Crystal record: Rh3PtAl4 (R-3m)

This crystal was built from Ru3PtAl4 (R-3m; itself a constructed crystal) by replacing Ru by Rh.

VASP relaxed the cell in r2SCAN, with PBE PAW potentials (Al, Rh_pv, Pt), a 450 eV cutoff, Gaussian smearing of 0.1 eV. That geometry also served for RPA@r2SCAN (VASP). A copy was also relaxed with PBEsol (GPAW) and the machine-learned potential PET-OMat-S.

Computing times, on virtual CPUs of a shared Intel Xeon server
Method | k-points | One run
r2SCAN (VASP) | 10×10×10 | not given
r2SCAN (GPAW) | 10×10×10 | 12 min on 8 CPUs
PBEsol (GPAW) | 10×10×10 | 2.4 min on 8 CPUs
TM (VASP) | 10×10×10 | not given
RPA@r2SCAN (VASP) | n/a | not given
PET-OMat-S | n/a | under 1 s on 1 CPU
One run is the wall time to compute the 8-atom cell from scratch, at fixed geometry with those k-points, plus any analysis of its bands, orbitals and charges, which differs between methods. The RPA's time for a cell covers about twenty starts of its program, on the primitive cell and several k-meshes, which count as one run.

A machine-learned potential finds that this structure, once disturbed, distorts and gains at least 10 meV per atom. The RPA's numerical error is about 5 meV per atom in a crystal with a clear gap and 15 in one without, or at times three times that, so it doesn't resolve smaller differences. The density of states is a broadened average over interpolated bands, and can be 20% or more from the value at the Fermi level itself.

The crystal is trigonal, R-3m (No. 166, hexagonal axes), with a = 4.242 Å, c = 20.792 Å. Its sites are Al 6c (0, 0, 0.1231), 6c (0, 0, 0.3732); Rh 3a (0, 0, 0), 6c (0, 0, 0.2494); Pt 3b (0, 0, 1/2).

Formation energy (eV/atom): r2SCAN gives −1.107, PBEsol gives −1.010, RPA@r2SCAN gives −1.042, PET-OMat-S gives −1.030
Volume per atom (Å³): r2SCAN gives 13.50, PBEsol gives 13.55, PET-OMat-S gives 13.83
Density of states at E_F (states/eV per atom): r2SCAN gives 0.63, PBEsol gives 0.66

It has no band gap in r2SCAN, and the states at the Fermi level are mainly Rh d.

At 0 K, PET-OMat-S finds it unstable against strain.